Relaxed structures from a DFT study of these cases:
- the reaction Al* + F* + Hhfac(g) → Al(hfac)* + HF(g) at a top Al atom (originally bonded to 5 F) on amorphous AlF3
- a top Al atom (originally bonded to 5 F) carrying 1 hfac (the surface has 1 F fewer) on amorphous AlF3
- the reaction Al(hfac)* + 2 F* → Al vacancy + AlF2(hfac)(g) at a top Al atom (originally bonded to 5 F) on amorphous AlF3
- the reaction Al* + 3 F* → Al vacancy + AlF3(g) at a top Al atom (originally bonded to 5 F) on amorphous AlF3
- the reaction Al* + 3 F* + Hhfac(g) → Al vacancy + AlF2(hfac)(g) + HF(g) at a top Al atom (originally bonded to 5 F) on amorphous AlF3

They can include metastable forms and reference structures, such as a clean host or a free molecule. Learned potentials proposed many of the starting structures, and made any amorphous part.

A slab (26 Al and 78 F atoms), relaxed in r2SCAN+rVV10 with the first 46 atoms held:
104
Lattice="11.8 0 0 0 11.8 0 0 0 30" pbc="T T F"
F 4.232 4.825 6
F 7.532 1.779 6.13
F 10.342 5.325 6.443
F 2.016 9.974 6.829
F 7.903 9.888 6.899
Al 4.697 4.267 7.444
F 6.122 3.341 7.53
Al 11.364 5.458 7.707
F 3.71 11.646 7.723
Al 7.35 1.844 7.753
F 1.009 4.67 7.779
F 11.747 7.155 7.963
F 8.115 0.281 8.149
F 3.412 3.431 8.271
Al 2.283 10.611 8.316
F 5.844 1.202 8.478
F 8.47 3.032 8.482
Al 7.776 10.323 8.475
F 5.192 5.487 8.572
F 8.336 5.902 8.649
F 10.634 9.55 8.709
F 6.002 10.549 8.81
F 1.229 0.101 8.916
F 10.462 4.67 9.047
F 7.917 8.578 9.028
F 1.334 9.37 9.172
Al 4.735 11.797 9.189
F 10.519 0.716 9.45
Al 11.653 8.364 9.37
F 3.644 1.397 9.634
Al 8.75 4.389 9.651
F 3.485 10.546 9.693
F 10.215 7.314 9.765
F 1.349 2.265 10.023
F 6.98 4.283 10.031
F 1.316 7.132 9.981
Al 8.42 7.184 9.966
Al 3.026 3.008 10.056
Al 0.193 0.911 10.197
F 8.186 10.702 10.195
F 4.612 3.821 10.345
F 2.213 4.594 10.252
F 6.625 6.798 10.317
F 7.722 1.379 10.414
Al 5.566 5.362 10.387
F 4.015 6.357 10.532
F 5.322 0.179 10.878
F 8.839 5.691 10.893
F 9.294 3.355 11.012
Al 2.307 6.219 11.119
F 11.46 8.99 11.112
F 0.519 11.391 11.333
Al 8.423 0.207 11.39
F 8.627 8.208 11.446
F 11.197 1.864 11.515
F 3.238 2.47 11.795
F 0.752 5.856 11.905
F 9.886 11.084 11.889
F 5.311 9.756 12.054
F 5.819 5.045 12.157
F 2.485 7.556 12.306
F 3.094 5.128 12.428
Al 11.396 10.172 12.443
F 7.105 11.57 12.494
F 3.435 11.678 12.546
F 8.933 1.438 12.61
Al 10.046 2.809 12.58
F 11.128 4.184 12.572
F 5.279 7.344 12.641
Al 5.284 11.473 12.601
F 10.22 6.65 12.778
F 7.62 6.546 12.894
F 1.35 1.744 13.048
F 1.112 9.479 13.076
Al 8.872 7.833 13.186
Al 3.153 1.525 13.323
F 4.977 1.291 13.425
Al 11.634 5.689 13.398
F 10.158 9.116 13.37
F 7.423 8.92 13.537
Al 6.072 6.057 13.647
Al 5.525 8.846 13.62
F 8.976 3.858 13.691
F 11.603 11.407 13.797
F 10.919 2.111 14.01
F 0.526 7.185 14.011
Al 2.064 8.201 14.024
F 3.767 8.867 13.965
Al 2.992 4.911 14.122
F 1.243 4.708 14.181
F 5.516 10.583 14.193
F 3.225 3.145 14.251
F 4.718 5.142 14.411
Al 0.52 1.058 14.492
F 2.394 0.709 14.73
F 7.121 5.12 14.733
F 2.81 6.566 14.67
F 10.686 5.266 14.831
F 8.909 6.974 14.824
F 5.897 7.496 14.816
Al 8.902 5.127 15.013
F 1.749 8.878 15.508
F 0.286 1.234 16.102
F 8.869 4.579 16.554

A slab (26 Al, 5 C, 83 F, 1 H and 2 O atoms), relaxed in r2SCAN+rVV10 with the first 46 atoms held:
117
Lattice="11.8 0 0 0 11.8 0 0 0 30" pbc="T T F"
F 4.232 4.825 6
F 7.532 1.779 6.13
F 10.342 5.325 6.443
F 2.016 9.974 6.829
F 7.903 9.888 6.899
Al 4.697 4.267 7.444
F 6.122 3.341 7.53
Al 11.364 5.458 7.707
F 3.71 11.646 7.723
Al 7.35 1.844 7.753
F 1.009 4.67 7.779
F 11.747 7.155 7.963
F 8.115 0.281 8.149
F 3.412 3.431 8.271
Al 2.283 10.611 8.316
F 5.844 1.202 8.478
F 8.47 3.032 8.482
Al 7.776 10.323 8.475
F 5.192 5.487 8.572
F 8.336 5.902 8.649
F 10.634 9.55 8.709
F 6.002 10.549 8.81
F 1.229 0.101 8.916
F 10.462 4.67 9.047
F 7.917 8.578 9.028
F 1.334 9.37 9.172
Al 4.735 11.797 9.189
F 10.519 0.716 9.45
Al 11.653 8.364 9.37
F 3.644 1.397 9.634
Al 8.75 4.389 9.651
F 3.485 10.546 9.693
F 10.215 7.314 9.765
F 1.349 2.265 10.023
F 6.98 4.283 10.031
F 1.316 7.132 9.981
Al 8.42 7.184 9.966
Al 3.026 3.008 10.056
Al 0.193 0.911 10.197
F 8.186 10.702 10.195
F 4.612 3.821 10.345
F 2.213 4.594 10.252
F 6.625 6.798 10.317
F 7.722 1.379 10.414
Al 5.566 5.362 10.387
F 4.015 6.357 10.532
F 5.314 0.168 10.887
F 9.331 3.332 10.948
F 8.84 5.685 10.892
Al 2.311 6.222 11.121
F 11.463 8.996 11.114
F 0.517 11.389 11.344
Al 8.422 0.213 11.395
F 11.194 1.848 11.516
F 8.631 8.189 11.453
F 3.246 2.459 11.797
F 0.776 5.869 11.928
F 9.88 11.09 11.908
F 5.309 9.738 12.064
F 5.817 5.029 12.163
F 2.488 7.56 12.317
F 3.109 5.122 12.427
Al 10.032 2.85 12.537
F 11.208 4.153 12.541
Al 11.386 10.169 12.453
F 7.105 11.568 12.498
F 8.92 1.469 12.601
Al 5.284 11.455 12.608
F 3.428 11.664 12.558
F 5.274 7.317 12.665
F 10.262 6.627 12.757
F 7.61 6.516 12.889
F 1.345 1.776 13.042
F 1.088 9.464 13.114
Al 8.886 7.783 13.185
Al 3.145 1.513 13.322
F 4.969 1.27 13.442
F 8.968 4.054 13.438
Al 11.636 5.657 13.408
F 10.158 9.1 13.367
F 7.423 8.886 13.541
Al 5.535 8.821 13.629
Al 6.094 6.029 13.664
F 11.597 11.429 13.814
F 10.889 2.15 13.985
Al 2.065 8.181 14.038
F 3.773 8.852 13.985
Al 3.009 4.895 14.115
F 0.531 7.144 14.057
F 1.263 4.686 14.198
F 5.525 10.565 14.202
F 3.239 3.127 14.257
F 4.738 5.11 14.424
Al 0.489 1.107 14.468
F 2.351 0.71 14.728
F 2.833 6.546 14.674
F 7.136 5.101 14.81
F 8.953 6.918 14.764
F 5.906 7.468 14.835
F 10.699 5.154 14.854
Al 8.911 4.995 15.085
F 1.765 8.843 15.535
O 8.851 3.226 15.704
F 9.279 0.619 15.822
F 0.266 1.394 16.077
C 9.111 2.759 16.846
O 8.961 5.555 16.847
C 8.975 1.234 16.964
F 7.689 0.952 17.25
F 9.734 0.742 17.94
C 9.236 4.893 17.892
C 9.379 3.516 17.983
H 9.61 3.042 18.922
F 10.449 6.571 19
C 9.389 5.769 19.14
F 8.303 6.529 19.305
F 9.562 5.037 20.247

A slab (26 Al, 5 C, 83 F, 1 H and 2 O atoms), relaxed in r2SCAN+rVV10 with the first 46 atoms held:
117
Lattice="11.8 0 0 0 11.8 0 0 0 30" pbc="T T F"
F 4.232 4.825 6
F 7.532 1.779 6.13
F 10.342 5.325 6.443
F 2.016 9.974 6.829
F 7.903 9.888 6.899
Al 4.697 4.267 7.444
F 6.122 3.341 7.53
Al 11.364 5.458 7.707
F 3.71 11.646 7.723
Al 7.35 1.844 7.753
F 1.009 4.67 7.779
F 11.747 7.155 7.963
F 8.115 0.281 8.149
F 3.412 3.431 8.271
Al 2.283 10.611 8.316
F 5.844 1.202 8.478
F 8.47 3.032 8.482
Al 7.776 10.323 8.475
F 5.192 5.487 8.572
F 8.336 5.902 8.649
F 10.634 9.55 8.709
F 6.002 10.549 8.81
F 1.229 0.101 8.916
F 10.462 4.67 9.047
F 7.917 8.578 9.028
F 1.334 9.37 9.172
Al 4.735 11.797 9.189
F 10.519 0.716 9.45
Al 11.653 8.364 9.37
F 3.644 1.397 9.634
Al 8.75 4.389 9.651
F 3.485 10.546 9.693
F 10.215 7.314 9.765
F 1.349 2.265 10.023
F 6.98 4.283 10.031
F 1.316 7.132 9.981
Al 8.42 7.184 9.966
Al 3.026 3.008 10.056
Al 0.193 0.911 10.197
F 8.186 10.702 10.195
F 4.612 3.821 10.345
F 2.213 4.594 10.252
F 6.625 6.798 10.317
F 7.722 1.379 10.414
Al 5.566 5.362 10.387
F 4.015 6.357 10.532
F 5.315 0.18 10.878
F 9.326 3.312 10.943
F 8.83 5.687 10.911
Al 2.281 6.214 11.136
F 11.508 9.001 11.09
F 0.597 11.401 11.317
Al 8.422 0.199 11.38
F 11.227 1.854 11.518
F 8.602 8.192 11.455
F 3.248 2.482 11.797
F 9.951 11.131 11.783
F 0.715 5.89 11.957
F 5.212 9.754 12.052
F 5.898 5.065 12.167
F 2.465 7.538 12.344
F 3.063 5.12 12.438
Al 11.449 10.22 12.389
Al 10.04 2.784 12.523
F 11.077 4.205 12.55
F 7.091 11.555 12.479
F 3.412 11.701 12.539
F 8.959 1.388 12.595
Al 5.264 11.47 12.597
F 5.329 7.314 12.667
F 10.179 6.734 12.895
F 1.357 1.816 13.059
F 1.106 9.466 13.106
F 7.737 6.579 13.172
Al 8.874 7.988 13.217
F 10.197 9.238 13.25
Al 3.151 1.54 13.323
F 4.969 1.292 13.43
Al 11.534 5.681 13.444
F 7.325 8.996 13.414
F 8.861 3.759 13.479
Al 5.494 8.835 13.607
Al 6.129 6.027 13.7
F 11.638 11.467 13.735
F 10.915 2.153 13.99
F 3.751 8.811 14.009
Al 2.954 4.913 14.131
F 0.473 7.148 14.107
Al 2.026 8.177 14.059
F 1.184 4.702 14.213
F 5.469 10.581 14.19
F 3.219 3.16 14.271
F 4.698 5.173 14.401
Al 0.509 1.108 14.478
F 2.38 0.726 14.725
F 7.097 4.912 14.742
F 2.764 6.545 14.719
F 10.451 5.142 14.811
F 5.934 7.495 14.847
O 9.023 7.79 15.036
Al 8.795 4.425 15.166
F 8.793 10.507 15.194
F 1.724 8.856 15.548
F 8.854 2.971 15.933
F 10.782 10.066 15.952
F 0.277 1.267 16.093
C 9.18 8.363 16.149
C 9.476 9.878 16.16
O 8.669 5.544 16.579
F 9.149 10.434 17.326
C 9.146 7.719 17.38
C 8.898 6.356 17.503
H 9.298 8.3 18.274
C 8.858 5.724 18.906
F 9.804 4.786 18.997
F 7.669 5.147 19.105
F 9.057 6.621 19.877

A slab (25 Al and 75 F atoms), relaxed in r2SCAN+rVV10 with the first 46 atoms held:
100
Lattice="11.8 0 0 0 11.8 0 0 0 30" pbc="T T F"
F 4.232 4.825 6
F 7.532 1.779 6.13
F 10.342 5.325 6.443
F 2.016 9.974 6.829
F 7.903 9.888 6.899
Al 4.697 4.267 7.444
F 6.122 3.341 7.53
Al 11.364 5.458 7.707
F 3.71 11.646 7.723
Al 7.35 1.844 7.753
F 1.009 4.67 7.779
F 11.747 7.155 7.963
F 8.115 0.281 8.149
F 3.412 3.431 8.271
Al 2.283 10.611 8.316
F 5.844 1.202 8.478
F 8.47 3.032 8.482
Al 7.776 10.323 8.475
F 5.192 5.487 8.572
F 8.336 5.902 8.649
F 10.634 9.55 8.709
F 6.002 10.549 8.81
F 1.229 0.101 8.916
F 10.462 4.67 9.047
F 7.917 8.578 9.028
F 1.334 9.37 9.172
Al 4.735 11.797 9.189
F 10.519 0.716 9.45
Al 11.653 8.364 9.37
F 3.644 1.397 9.634
Al 8.75 4.389 9.651
F 3.485 10.546 9.693
F 10.215 7.314 9.765
F 1.349 2.265 10.023
F 6.98 4.283 10.031
F 1.316 7.132 9.981
Al 8.42 7.184 9.966
Al 3.026 3.008 10.056
Al 0.193 0.911 10.197
F 8.186 10.702 10.195
F 4.612 3.821 10.345
F 2.213 4.594 10.252
F 6.625 6.798 10.317
F 7.722 1.379 10.414
Al 5.566 5.362 10.387
F 4.015 6.357 10.532
F 5.339 0.261 10.859
F 8.827 5.666 10.91
F 9.347 3.308 10.961
F 11.482 9.042 11.079
Al 2.241 6.188 11.164
F 0.576 11.428 11.336
Al 8.403 0.211 11.392
F 11.314 1.902 11.501
F 8.541 8.067 11.542
F 3.217 2.517 11.8
F 9.946 11.264 11.828
F 0.696 5.745 12.02
F 5.23 9.889 11.993
F 5.846 5.131 12.153
F 2.447 7.538 12.302
Al 11.432 10.22 12.42
Al 10.156 2.719 12.467
F 3.146 5.141 12.453
F 5.305 7.486 12.495
F 7.096 11.626 12.503
F 3.413 11.792 12.528
F 8.884 1.545 12.613
Al 5.258 11.577 12.577
F 10.706 4.293 12.782
F 10.188 6.766 12.939
F 1.354 1.914 13.137
F 1.131 9.517 13.062
F 10.153 9.3 13.228
Al 3.156 1.608 13.349
F 4.988 1.383 13.405
F 7.647 6.385 13.431
Al 8.878 7.937 13.362
F 7.268 8.991 13.379
Al 5.478 8.98 13.548
Al 11.512 5.745 13.631
Al 5.948 6.256 13.552
F 3.728 8.95 13.846
F 11.667 11.478 13.773
F 10.874 2.103 13.974
F 0.585 7.23 14.043
Al 2.062 8.24 14.021
F 1.304 4.702 14.226
Al 3.021 4.944 14.153
F 5.448 10.693 14.161
F 3.329 3.193 14.291
F 4.86 5.166 14.414
Al 0.536 1.114 14.525
F 2.4 0.752 14.735
F 2.92 6.605 14.659
F 5.731 7.59 14.749
F 8.943 7.929 15.016
F 10.784 5.335 15.065
F 1.842 8.935 15.511
F 0.278 1.33 16.12

A slab (25 Al and 75 F atoms), relaxed in r2SCAN+rVV10 with the first 46 atoms held:
100
Lattice="11.8 0 0 0 11.8 0 0 0 30" pbc="T T F"
F 4.232 4.825 6
F 7.532 1.779 6.13
F 10.342 5.325 6.443
F 2.016 9.974 6.829
F 7.903 9.888 6.899
Al 4.697 4.267 7.444
F 6.122 3.341 7.53
Al 11.364 5.458 7.707
F 3.71 11.646 7.723
Al 7.35 1.844 7.753
F 1.009 4.67 7.779
F 11.747 7.155 7.963
F 8.115 0.281 8.149
F 3.412 3.431 8.271
Al 2.283 10.611 8.316
F 5.844 1.202 8.478
F 8.47 3.032 8.482
Al 7.776 10.323 8.475
F 5.192 5.487 8.572
F 8.336 5.902 8.649
F 10.634 9.55 8.709
F 6.002 10.549 8.81
F 1.229 0.101 8.916
F 10.462 4.67 9.047
F 7.917 8.578 9.028
F 1.334 9.37 9.172
Al 4.735 11.797 9.189
F 10.519 0.716 9.45
Al 11.653 8.364 9.37
F 3.644 1.397 9.634
Al 8.75 4.389 9.651
F 3.485 10.546 9.693
F 10.215 7.314 9.765
F 1.349 2.265 10.023
F 6.98 4.283 10.031
F 1.316 7.132 9.981
Al 8.42 7.184 9.966
Al 3.026 3.008 10.056
Al 0.193 0.911 10.197
F 8.186 10.702 10.195
F 4.612 3.821 10.345
F 2.213 4.594 10.252
F 6.625 6.798 10.317
F 7.722 1.379 10.414
Al 5.566 5.362 10.387
F 4.015 6.357 10.532
F 5.313 0.142 10.904
F 8.804 5.678 10.898
F 9.369 3.379 11.016
Al 2.264 6.188 11.134
F 11.474 9.056 11.081
Al 8.413 0.209 11.395
F 0.519 11.446 11.351
F 11.307 1.996 11.469
F 8.516 8.197 11.455
F 3.247 2.459 11.802
F 0.665 5.685 11.928
F 9.908 11.169 11.893
F 5.859 5.038 12.138
F 5.455 9.72 12.093
F 10.401 6.914 12.234
F 2.461 7.542 12.275
F 2.982 5.119 12.448
Al 11.438 10.195 12.438
Al 10.167 2.784 12.503
F 7.134 11.619 12.534
F 8.958 1.537 12.604
Al 5.307 11.425 12.646
F 3.466 11.642 12.613
F 5.517 7.292 12.677
F 1.373 1.625 13.01
F 1.224 9.588 12.974
F 10.505 4.412 13.069
Al 9.046 7.757 13.138
F 7.845 6.465 13.191
Al 3.179 1.535 13.339
F 10.222 9.167 13.333
Al 11.409 5.999 13.374
F 4.981 1.286 13.463
Al 5.688 8.76 13.665
F 7.602 8.849 13.666
Al 6.178 5.897 13.751
F 11.61 11.404 13.825
F 10.991 2.147 13.946
F 0.532 7.39 13.88
F 3.878 8.793 13.904
Al 2.132 8.291 13.967
F 3.024 3.205 14.244
Al 2.829 4.993 14.151
F 5.599 10.529 14.229
F 0.998 4.903 14.254
F 4.556 5.221 14.379
F 10.027 6.69 14.433
Al 0.573 1.029 14.508
F 6.949 4.705 14.632
F 2.682 6.648 14.708
F 2.417 0.76 14.786
F 5.974 7.429 14.89
F 1.811 9.069 15.403
F 0.238 1.255 16.093

A slab (25 Al and 75 F atoms), relaxed in r2SCAN+rVV10 with the first 46 atoms held:
100
Lattice="11.8 0 0 0 11.8 0 0 0 30" pbc="T T F"
F 4.232 4.825 6
F 7.532 1.779 6.13
F 10.342 5.325 6.443
F 2.016 9.974 6.829
F 7.903 9.888 6.899
Al 4.697 4.267 7.444
F 6.122 3.341 7.53
Al 11.364 5.458 7.707
F 3.71 11.646 7.723
Al 7.35 1.844 7.753
F 1.009 4.67 7.779
F 11.747 7.155 7.963
F 8.115 0.281 8.149
F 3.412 3.431 8.271
Al 2.283 10.611 8.316
F 5.844 1.202 8.478
F 8.47 3.032 8.482
Al 7.776 10.323 8.475
F 5.192 5.487 8.572
F 8.336 5.902 8.649
F 10.634 9.55 8.709
F 6.002 10.549 8.81
F 1.229 0.101 8.916
F 10.462 4.67 9.047
F 7.917 8.578 9.028
F 1.334 9.37 9.172
Al 4.735 11.797 9.189
F 10.519 0.716 9.45
Al 11.653 8.364 9.37
F 3.644 1.397 9.634
Al 8.75 4.389 9.651
F 3.485 10.546 9.693
F 10.215 7.314 9.765
F 1.349 2.265 10.023
F 6.98 4.283 10.031
F 1.316 7.132 9.981
Al 8.42 7.184 9.966
Al 3.026 3.008 10.056
Al 0.193 0.911 10.197
F 8.186 10.702 10.195
F 4.612 3.821 10.345
F 2.213 4.594 10.252
F 6.625 6.798 10.317
F 7.722 1.379 10.414
Al 5.566 5.362 10.387
F 4.015 6.357 10.532
F 5.357 0.251 10.858
F 8.809 5.701 10.929
F 9.344 3.347 10.984
F 11.391 9.032 11.113
Al 2.236 6.167 11.23
F 0.522 11.42 11.327
Al 8.425 0.223 11.383
F 11.302 1.941 11.468
F 8.458 8.186 11.459
F 3.219 2.469 11.756
F 9.905 11.177 11.869
F 0.61 5.787 11.987
F 5.402 9.908 12.026
F 5.944 5.2 12.158
F 2.425 7.619 12.228
Al 11.417 10.222 12.438
Al 10.188 2.748 12.486
F 5.457 7.563 12.507
F 7.145 11.653 12.523
F 8.947 1.535 12.598
F 3.051 5.203 12.6
Al 5.306 11.61 12.591
F 3.475 11.755 12.567
F 10.606 4.348 12.874
F 10.123 6.838 12.901
F 1.353 1.727 13.041
F 1.132 9.562 13.003
Al 8.845 7.973 13.135
Al 3.17 1.613 13.333
F 5.03 1.399 13.384
F 10.085 9.25 13.367
Al 5.943 6.283 13.588
F 7.708 6.552 13.586
Al 5.49 9.025 13.595
F 7.458 9.006 13.6
Al 11.541 5.781 13.651
F 3.748 9.039 13.765
F 11.599 11.446 13.782
F 10.95 2.132 13.963
F 0.539 7.329 13.97
Al 2.083 8.272 13.97
F 3.275 3.169 14.133
F 1.15 4.777 14.199
F 5.53 10.714 14.196
F 4.933 5.208 14.421
Al 0.574 1.056 14.523
Al 2.948 4.958 14.479
F 2.92 6.764 14.536
F 2.41 0.769 14.756
F 5.738 7.669 14.78
F 10.615 5.661 15.041
F 1.816 9.067 15.407
F 0.193 1.155 16.104
F 2.984 4.715 16.113

A slab (25 Al and 75 F atoms), relaxed in r2SCAN+rVV10 with the first 46 atoms held:
100
Lattice="11.8 0 0 0 11.8 0 0 0 30" pbc="T T F"
F 4.232 4.825 6
F 7.532 1.779 6.13
F 10.342 5.325 6.443
F 2.016 9.974 6.829
F 7.903 9.888 6.899
Al 4.697 4.267 7.444
F 6.122 3.341 7.53
Al 11.364 5.458 7.707
F 3.71 11.646 7.723
Al 7.35 1.844 7.753
F 1.009 4.67 7.779
F 11.747 7.155 7.963
F 8.115 0.281 8.149
F 3.412 3.431 8.271
Al 2.283 10.611 8.316
F 5.844 1.202 8.478
F 8.47 3.032 8.482
Al 7.776 10.323 8.475
F 5.192 5.487 8.572
F 8.336 5.902 8.649
F 10.634 9.55 8.709
F 6.002 10.549 8.81
F 1.229 0.101 8.916
F 10.462 4.67 9.047
F 7.917 8.578 9.028
F 1.334 9.37 9.172
Al 4.735 11.797 9.189
F 10.519 0.716 9.45
Al 11.653 8.364 9.37
F 3.644 1.397 9.634
Al 8.75 4.389 9.651
F 3.485 10.546 9.693
F 10.215 7.314 9.765
F 1.349 2.265 10.023
F 6.98 4.283 10.031
F 1.316 7.132 9.981
Al 8.42 7.184 9.966
Al 3.026 3.008 10.056
Al 0.193 0.911 10.197
F 8.186 10.702 10.195
F 4.612 3.821 10.345
F 2.213 4.594 10.252
F 6.625 6.798 10.317
F 7.722 1.379 10.414
Al 5.566 5.362 10.387
F 4.015 6.357 10.532
F 5.341 0.196 10.857
F 8.831 5.675 10.901
F 9.322 3.32 10.982
F 11.49 9.034 11.08
Al 2.241 6.177 11.166
F 0.571 11.427 11.339
Al 8.415 0.209 11.389
F 11.286 1.912 11.486
F 8.574 8.133 11.505
F 3.225 2.477 11.786
F 9.946 11.236 11.832
F 0.709 5.744 12.019
F 5.29 9.751 11.999
F 5.768 5.219 12.149
F 2.483 7.533 12.29
F 3.131 5.116 12.447
Al 11.445 10.199 12.426
Al 10.136 2.719 12.487
F 7.095 11.582 12.487
F 3.434 11.709 12.512
F 8.883 1.519 12.613
Al 5.266 11.527 12.565
F 10.73 4.278 12.796
F 10.267 6.769 12.879
F 1.347 1.809 13.081
F 1.161 9.498 13.053
F 7.75 6.46 13.166
F 10.173 9.273 13.246
Al 3.149 1.552 13.327
Al 8.925 7.882 13.313
F 4.981 1.328 13.383
F 7.285 8.991 13.439
Al 11.54 5.732 13.635
Al 5.549 8.971 13.576
Al 6.365 5.574 13.768
F 3.822 8.858 13.826
F 11.655 11.432 13.787
F 10.886 2.074 13.968
F 5.625 7.242 13.999
Al 2.095 8.2 14.011
F 0.604 7.231 14.051
F 1.301 4.693 14.224
Al 3.034 4.905 14.152
F 5.456 10.665 14.161
F 3.25 3.118 14.257
F 7.205 4.276 14.347
Al 0.538 1.075 14.511
F 4.784 5.007 14.503
F 2.912 6.581 14.648
F 2.397 0.685 14.708
F 8.917 7.831 14.975
F 10.787 5.373 15.067
F 1.943 8.955 15.48
F 0.303 1.308 16.108

A slab (25 Al and 75 F atoms), relaxed in r2SCAN+rVV10 with the first 46 atoms held:
100
Lattice="11.8 0 0 0 11.8 0 0 0 30" pbc="T T F"
F 4.232 4.825 6
F 7.532 1.779 6.13
F 10.342 5.325 6.443
F 2.016 9.974 6.829
F 7.903 9.888 6.899
Al 4.697 4.267 7.444
F 6.122 3.341 7.53
Al 11.364 5.458 7.707
F 3.71 11.646 7.723
Al 7.35 1.844 7.753
F 1.009 4.67 7.779
F 11.747 7.155 7.963
F 8.115 0.281 8.149
F 3.412 3.431 8.271
Al 2.283 10.611 8.316
F 5.844 1.202 8.478
F 8.47 3.032 8.482
Al 7.776 10.323 8.475
F 5.192 5.487 8.572
F 8.336 5.902 8.649
F 10.634 9.55 8.709
F 6.002 10.549 8.81
F 1.229 0.101 8.916
F 10.462 4.67 9.047
F 7.917 8.578 9.028
F 1.334 9.37 9.172
Al 4.735 11.797 9.189
F 10.519 0.716 9.45
Al 11.653 8.364 9.37
F 3.644 1.397 9.634
Al 8.75 4.389 9.651
F 3.485 10.546 9.693
F 10.215 7.314 9.765
F 1.349 2.265 10.023
F 6.98 4.283 10.031
F 1.316 7.132 9.981
Al 8.42 7.184 9.966
Al 3.026 3.008 10.056
Al 0.193 0.911 10.197
F 8.186 10.702 10.195
F 4.612 3.821 10.345
F 2.213 4.594 10.252
F 6.625 6.798 10.317
F 7.722 1.379 10.414
Al 5.566 5.362 10.387
F 4.015 6.357 10.532
F 5.347 0.273 10.851
F 8.836 5.673 10.911
F 9.36 3.358 11.014
F 11.439 9.03 11.075
Al 2.273 6.175 11.166
F 0.516 11.43 11.337
Al 8.377 0.207 11.4
F 11.294 1.961 11.471
F 8.534 8.04 11.566
F 3.186 2.5 11.762
F 0.535 5.709 11.78
F 9.904 11.247 11.854
F 5.225 9.915 11.981
F 5.796 5.158 12.148
F 2.343 7.58 12.229
Al 11.377 10.209 12.418
Al 10.146 2.704 12.501
F 5.236 7.523 12.484
F 7.08 11.633 12.513
F 3.402 11.792 12.508
F 8.868 1.545 12.621
F 2.91 5.19 12.606
Al 5.235 11.602 12.574
F 1.106 9.548 12.993
F 1.308 1.754 13.062
F 10.538 4.306 13.058
F 10.047 6.648 13.101
F 10.111 9.237 13.221
Al 3.123 1.616 13.325
Al 11.559 5.802 13.318
F 4.966 1.4 13.384
Al 8.758 7.959 13.401
F 7.225 9.015 13.39
F 7.531 6.433 13.46
Al 5.404 9.012 13.542
Al 5.816 6.278 13.563
F 3.647 9.04 13.792
F 11.594 11.419 13.792
F 0.439 7.282 13.906
F 10.891 2.067 13.969
Al 2.01 8.283 13.971
F 3.166 3.178 14.143
F 0.948 4.841 14.19
F 5.417 10.716 14.157
F 4.778 5.209 14.413
Al 0.554 1.022 14.528
Al 2.865 4.962 14.481
F 2.796 6.755 14.545
F 2.386 0.729 14.732
F 5.634 7.655 14.743
F 8.901 7.906 15.053
F 1.656 9.004 15.423
F 0.21 1.227 16.108
F 2.753 4.699 16.107

A slab (25 Al and 75 F atoms), relaxed in r2SCAN+rVV10 with the first 46 atoms held:
100
Lattice="11.8 0 0 0 11.8 0 0 0 30" pbc="T T F"
F 4.232 4.825 6
F 7.532 1.779 6.13
F 10.342 5.325 6.443
F 2.016 9.974 6.829
F 7.903 9.888 6.899
Al 4.697 4.267 7.444
F 6.122 3.341 7.53
Al 11.364 5.458 7.707
F 3.71 11.646 7.723
Al 7.35 1.844 7.753
F 1.009 4.67 7.779
F 11.747 7.155 7.963
F 8.115 0.281 8.149
F 3.412 3.431 8.271
Al 2.283 10.611 8.316
F 5.844 1.202 8.478
F 8.47 3.032 8.482
Al 7.776 10.323 8.475
F 5.192 5.487 8.572
F 8.336 5.902 8.649
F 10.634 9.55 8.709
F 6.002 10.549 8.81
F 1.229 0.101 8.916
F 10.462 4.67 9.047
F 7.917 8.578 9.028
F 1.334 9.37 9.172
Al 4.735 11.797 9.189
F 10.519 0.716 9.45
Al 11.653 8.364 9.37
F 3.644 1.397 9.634
Al 8.75 4.389 9.651
F 3.485 10.546 9.693
F 10.215 7.314 9.765
F 1.349 2.265 10.023
F 6.98 4.283 10.031
F 1.316 7.132 9.981
Al 8.42 7.184 9.966
Al 3.026 3.008 10.056
Al 0.193 0.911 10.197
F 8.186 10.702 10.195
F 4.612 3.821 10.345
F 2.213 4.594 10.252
F 6.625 6.798 10.317
F 7.722 1.379 10.414
Al 5.566 5.362 10.387
F 4.015 6.357 10.532
F 5.319 0.21 10.87
F 9.381 3.28 10.909
F 8.837 5.67 10.919
Al 2.253 6.186 11.142
F 11.461 9.041 11.13
F 0.565 11.402 11.313
Al 8.389 0.205 11.402
F 11.343 1.919 11.527
F 8.645 8.07 11.521
F 3.271 2.548 11.758
F 0.587 5.655 11.894
F 9.936 11.244 11.885
F 5.123 9.839 12.031
F 5.56 5.058 12.184
F 2.374 7.575 12.256
F 3.031 5.216 12.437
Al 10.135 2.729 12.457
Al 11.458 10.244 12.482
F 7.092 11.573 12.486
F 8.882 1.543 12.612
Al 5.223 11.574 12.613
F 3.444 0.159 12.677
F 10.32 4.394 12.854
F 5.084 7.279 12.929
F 1.483 2.216 13.204
F 7.21 8.98 13.225
F 1.023 9.426 13.231
F 10.144 6.783 13.299
Al 8.784 8.014 13.304
F 10.09 9.307 13.333
F 5.174 1.451 13.36
Al 3.397 1.962 13.422
Al 11.536 5.681 13.432
Al 4.395 5.51 13.538
F 7.659 6.513 13.477
Al 5.385 8.923 13.577
F 0.049 11.629 13.717
F 10.91 2.183 13.944
F 3.642 9.032 13.916
F 3.949 3.633 13.982
F 0.668 7.033 14.013
Al 2.133 8.073 14.064
F 5.46 10.675 14.162
Al 0.667 1.327 14.493
F 0.323 4.583 14.528
F 3.24 6.525 14.457
F 5.681 5.568 14.744
F 2.627 1.221 14.842
Al 7.054 6.735 15.144
F 8.51 7.935 15.065
F 5.915 8.098 15.133
F 1.848 8.569 15.619
F 0.313 1.31 16.084
F 7.561 5.937 16.475
